Relaxed structures from a DFT study of C on O's site next to Ga on Al's site in Al2O3 (R-3c)

They can include metastable forms, forms that only their symmetry keeps from distorting, and reference structures, such as a clean host or a free molecule. Many lattices were held, and may come from another functional. Learned potentials proposed many of the starting structures, and made any amorphous part.

A supercell with the defect (31 Al, 1 C, 1 Ga and 47 O atoms, charge -2), relaxed in r2SCAN:
80
Lattice="4.7596 8.2438 0 9.5191 0 0 4.7596 -2.7479 -8.6642" pbc="T T T"
Al 9.508 0.039 -8.408
Al 14.282 -0.001 -8.43
Al 11.857 4.065 -8.438
Ga 16.681 4.116 -8.226
C 14.896 4.126 -7.713
O 5.688 -1.36 -7.584
O 10.43 -1.347 -7.605
O 7.864 -0.111 -7.559
O 12.634 -0.093 -7.596
O 15.013 1.434 -7.6
O 10.266 1.48 -7.575
O 8.143 2.635 -7.564
O 12.73 2.704 -7.589
O 10.226 4.011 -7.581
O 12.602 5.616 -7.613
O 17.48 5.73 -7.558
Al 7.109 1.359 -6.713
Al 11.909 1.363 -6.724
Al 9.555 5.517 -6.713
Al 14.281 5.502 -6.592
Al 9.529 2.73 -6.255
Al 14.264 2.809 -6.322
Al 11.944 -1.357 -6.236
Al 7.129 -1.348 -6.245
O 11.135 0.112 -5.463
O 6.44 2.662 -5.468
O 11.001 5.47 -5.465
O 4.056 -1.479 -5.405
O 8.781 -1.481 -5.402
O 6.42 0.119 -5.416
O 8.61 1.368 -5.395
O 13.351 1.398 -5.439
O 11.161 2.639 -5.402
O 8.784 4.234 -5.435
O 15.752 5.547 -5.352
O 13.532 4.245 -5.331
Al 9.521 -0.001 -4.554
Al 7.135 4.119 -4.574
Al 11.89 4.126 -4.556
Al 4.762 0.016 -4.378
Al 7.142 1.371 -4.1
Al 11.905 1.382 -4.117
Al 9.52 5.509 -4.094
Al 14.273 5.482 -4.012
O 3.209 0.01 -3.365
O 5.527 1.351 -3.369
O 10.295 6.918 -3.352
O 10.243 1.262 -3.261
O 7.877 2.866 -3.261
O 10.434 4.088 -3.3
O 8.072 -0.007 -3.248
O 12.628 2.84 -3.218
O 5.685 4.108 -3.232
O 7.867 5.379 -3.249
O 12.627 5.383 -3.236
O 15.006 6.985 -3.236
Al 4.786 2.626 -2.408
Al 9.522 2.745 -2.424
Al 7.205 6.946 -2.448
Al 11.794 6.898 -2.378
Al 11.924 4.109 -1.953
Al 9.503 -0.024 -1.931
Al 7.123 4.141 -1.937
O 6.473 0.025 -1.172
O 11.137 5.537 -1.209
O 1.628 -0.104 -1.081
O 8.819 1.496 -1.095
O 10.984 2.742 -1.098
O 6.224 2.761 -1.081
O 4.034 3.974 -1.077
O 8.784 3.993 -1.1
O 6.369 5.597 -1.092
O 8.497 6.82 -1.114
O 13.356 6.854 -1.078
O 4.041 1.448 -0.98
Al 4.834 -0.141 -0.508
Al 7.191 1.421 -0.251
Al 4.745 5.479 -0.254
Al 9.558 5.455 -0.256
Al 2.34 1.378 -0.23

A supercell with the defect (31 Al, 1 C, 1 Ga and 47 O atoms, charge -2), relaxed in HSE06:
80
Lattice="4.7596 8.2438 0 9.5191 0 0 4.7596 -2.7479 -8.6642" pbc="T T T"
Al 9.507 0.038 -8.407
Al 14.283 -0.001 -8.429
Al 11.858 4.064 -8.436
Ga 16.686 4.117 -8.221
C 14.898 4.125 -7.714
O 5.689 -1.36 -7.585
O 10.43 -1.347 -7.607
O 7.863 -0.11 -7.559
O 12.634 -0.096 -7.596
O 15.013 1.433 -7.6
O 10.264 1.48 -7.575
O 8.142 2.639 -7.563
O 12.729 2.702 -7.589
O 10.227 4.01 -7.581
O 12.602 5.616 -7.614
O 17.479 5.726 -7.557
Al 7.108 1.359 -6.713
Al 11.909 1.362 -6.726
Al 9.557 5.517 -6.713
Al 14.282 5.501 -6.592
Al 9.529 2.73 -6.253
Al 14.262 2.81 -6.322
Al 11.944 -1.358 -6.235
Al 7.129 -1.347 -6.244
O 11.135 0.112 -5.464
O 6.441 2.663 -5.468
O 11.001 5.471 -5.465
O 4.056 -1.479 -5.406
O 8.781 -1.482 -5.403
O 6.421 0.12 -5.417
O 8.61 1.368 -5.395
O 13.35 1.399 -5.44
O 11.16 2.639 -5.402
O 8.784 4.234 -5.434
O 15.753 5.546 -5.353
O 13.531 4.245 -5.33
Al 9.52 -0.001 -4.556
Al 7.135 4.119 -4.575
Al 11.89 4.127 -4.557
Al 4.762 0.017 -4.378
Al 7.142 1.372 -4.099
Al 11.904 1.382 -4.117
Al 9.52 5.509 -4.093
Al 14.272 5.481 -4.01
O 3.208 0.011 -3.368
O 5.527 1.352 -3.371
O 10.294 6.919 -3.353
O 10.242 1.261 -3.261
O 7.877 2.867 -3.261
O 10.434 4.088 -3.299
O 8.072 -0.007 -3.247
O 12.629 2.84 -3.217
O 5.686 4.108 -3.233
O 7.867 5.38 -3.249
O 12.627 5.383 -3.236
O 15.005 6.984 -3.236
Al 4.788 2.626 -2.41
Al 9.522 2.744 -2.425
Al 7.205 6.948 -2.45
Al 11.792 6.897 -2.378
Al 11.923 4.109 -1.951
Al 9.502 -0.026 -1.929
Al 7.123 4.141 -1.936
O 6.473 0.024 -1.169
O 11.138 5.538 -1.209
O 1.627 -0.105 -1.082
O 8.819 1.495 -1.095
O 10.984 2.741 -1.098
O 6.224 2.762 -1.082
O 4.035 3.973 -1.077
O 8.785 3.992 -1.099
O 6.369 5.597 -1.092
O 8.496 6.82 -1.114
O 13.355 6.854 -1.074
O 4.041 1.447 -0.979
Al 4.834 -0.141 -0.507
Al 7.189 1.421 -0.252
Al 4.747 5.478 -0.255
Al 9.559 5.454 -0.256
Al 2.34 1.377 -0.231

A supercell with the defect (31 Al, 1 C, 1 Ga and 47 O atoms, charge -2), relaxed in PBEsol:
80
Lattice="4.7596 8.2438 0 9.5191 0 0 4.7596 -2.7479 -8.6642" pbc="T T T"
Al 9.509 0.039 -8.407
Al 14.282 -0.002 -8.427
Al 11.86 4.067 -8.437
Ga 16.681 4.114 -8.22
C 14.898 4.125 -7.713
O 5.69 -1.361 -7.583
O 10.43 -1.349 -7.605
O 7.864 -0.112 -7.559
O 12.633 -0.096 -7.593
O 15.011 1.435 -7.597
O 10.266 1.484 -7.576
O 8.142 2.635 -7.568
O 12.735 2.703 -7.593
O 10.226 4.01 -7.582
O 12.605 5.616 -7.612
O 17.479 5.728 -7.562
Al 7.109 1.36 -6.715
Al 11.91 1.363 -6.725
Al 9.555 5.516 -6.715
Al 14.281 5.503 -6.594
Al 9.53 2.731 -6.254
Al 14.266 2.809 -6.321
Al 11.943 -1.357 -6.233
Al 7.128 -1.348 -6.241
O 11.133 0.114 -5.463
O 6.441 2.662 -5.468
O 11.001 5.469 -5.464
O 4.058 -1.478 -5.405
O 8.78 -1.483 -5.4
O 6.417 0.12 -5.414
O 8.608 1.369 -5.397
O 13.353 1.396 -5.438
O 11.163 2.638 -5.403
O 8.784 4.235 -5.436
O 13.535 4.244 -5.329
O 15.752 5.549 -5.349
Al 9.519 0 -4.556
Al 7.134 4.119 -4.576
Al 11.891 4.126 -4.556
Al 4.761 0.017 -4.381
Al 7.141 1.371 -4.096
Al 11.904 1.381 -4.115
Al 9.52 5.509 -4.091
Al 14.272 5.482 -4.009
O 3.212 0.011 -3.361
O 5.525 1.349 -3.365
O 10.243 1.261 -3.26
O 7.876 2.867 -3.26
O 10.434 4.088 -3.298
O 7.865 5.376 -3.25
O 10.291 6.923 -3.346
O 8.074 -0.008 -3.249
O 12.626 2.842 -3.219
O 5.684 4.105 -3.232
O 12.624 5.385 -3.235
O 15.005 6.986 -3.235
Al 7.202 6.943 -2.451
Al 4.783 2.627 -2.408
Al 9.522 2.745 -2.424
Al 11.795 6.899 -2.376
Al 11.922 4.111 -1.95
Al 9.503 -0.024 -1.927
Al 7.123 4.139 -1.935
O 6.476 0.029 -1.183
O 11.137 5.541 -1.205
O 1.63 -0.106 -1.079
O 8.821 1.496 -1.094
O 10.983 2.743 -1.097
O 6.222 2.763 -1.077
O 4.036 3.972 -1.081
O 8.784 3.99 -1.098
O 6.37 5.601 -1.098
O 8.499 6.815 -1.121
O 13.351 6.854 -1.078
O 4.04 1.45 -0.989
Al 4.836 -0.14 -0.513
Al 7.19 1.418 -0.252
Al 4.745 5.48 -0.259
Al 9.555 5.455 -0.257
Al 2.342 1.38 -0.233

A supercell with the defect (31 Al, 1 C, 1 Ga and 47 O atoms, charge -2), relaxed in RPBE:
80
Lattice="4.7596 8.2438 0 9.5191 0 0 4.7596 -2.7479 -8.6642" pbc="T T T"
Al 9.509 0.039 -8.409
Al 14.282 -0.001 -8.428
Al 11.861 4.067 -8.439
Ga 16.674 4.111 -8.214
C 14.89 4.124 -7.71
O 5.687 -1.36 -7.584
O 10.425 -1.35 -7.605
O 7.866 -0.11 -7.56
O 12.635 -0.092 -7.594
O 15.014 1.434 -7.598
O 10.27 1.479 -7.576
O 8.141 2.628 -7.568
O 12.73 2.703 -7.593
O 10.228 4.013 -7.583
O 12.605 5.611 -7.612
O 17.482 5.73 -7.561
Al 7.108 1.357 -6.713
Al 11.911 1.363 -6.724
Al 9.557 5.516 -6.714
Al 14.28 5.501 -6.593
Al 9.53 2.73 -6.254
Al 14.265 2.81 -6.322
Al 11.945 -1.357 -6.233
Al 7.128 -1.348 -6.242
O 11.133 0.109 -5.462
O 6.438 2.666 -5.47
O 11.005 5.47 -5.463
O 4.057 -1.472 -5.404
O 8.778 -1.48 -5.401
O 6.413 0.116 -5.414
O 8.612 1.368 -5.396
O 13.359 1.396 -5.438
O 11.161 2.641 -5.403
O 8.782 4.232 -5.438
O 15.757 5.547 -5.353
O 13.532 4.239 -5.329
Al 9.52 -0.001 -4.556
Al 7.135 4.119 -4.576
Al 11.891 4.126 -4.555
Al 4.762 0.018 -4.377
Al 7.142 1.37 -4.095
Al 11.906 1.381 -4.114
Al 9.52 5.511 -4.089
Al 14.272 5.482 -4.008
O 3.214 0.016 -3.354
O 5.527 1.348 -3.362
O 10.246 1.264 -3.26
O 7.878 2.863 -3.261
O 10.429 4.089 -3.298
O 7.866 5.38 -3.252
O 10.289 6.922 -3.339
O 8.07 -0.009 -3.25
O 12.628 2.84 -3.219
O 5.68 4.104 -3.233
O 12.625 5.39 -3.235
O 15.01 6.982 -3.238
Al 7.204 6.944 -2.452
Al 4.784 2.626 -2.409
Al 9.522 2.745 -2.424
Al 11.795 6.9 -2.375
Al 9.504 -0.024 -1.929
Al 7.123 4.139 -1.936
Al 11.922 4.111 -1.95
O 6.471 0.033 -1.186
O 11.136 5.539 -1.202
O 1.628 -0.103 -1.081
O 8.82 1.493 -1.095
O 10.987 2.744 -1.098
O 6.226 2.763 -1.078
O 4.034 3.976 -1.082
O 8.781 3.994 -1.099
O 6.369 5.598 -1.099
O 8.505 6.815 -1.128
O 13.358 6.853 -1.083
O 4.036 1.446 -0.997
Al 4.834 -0.139 -0.507
Al 7.19 1.418 -0.253
Al 4.746 5.481 -0.26
Al 9.553 5.457 -0.256
Al 2.342 1.38 -0.235
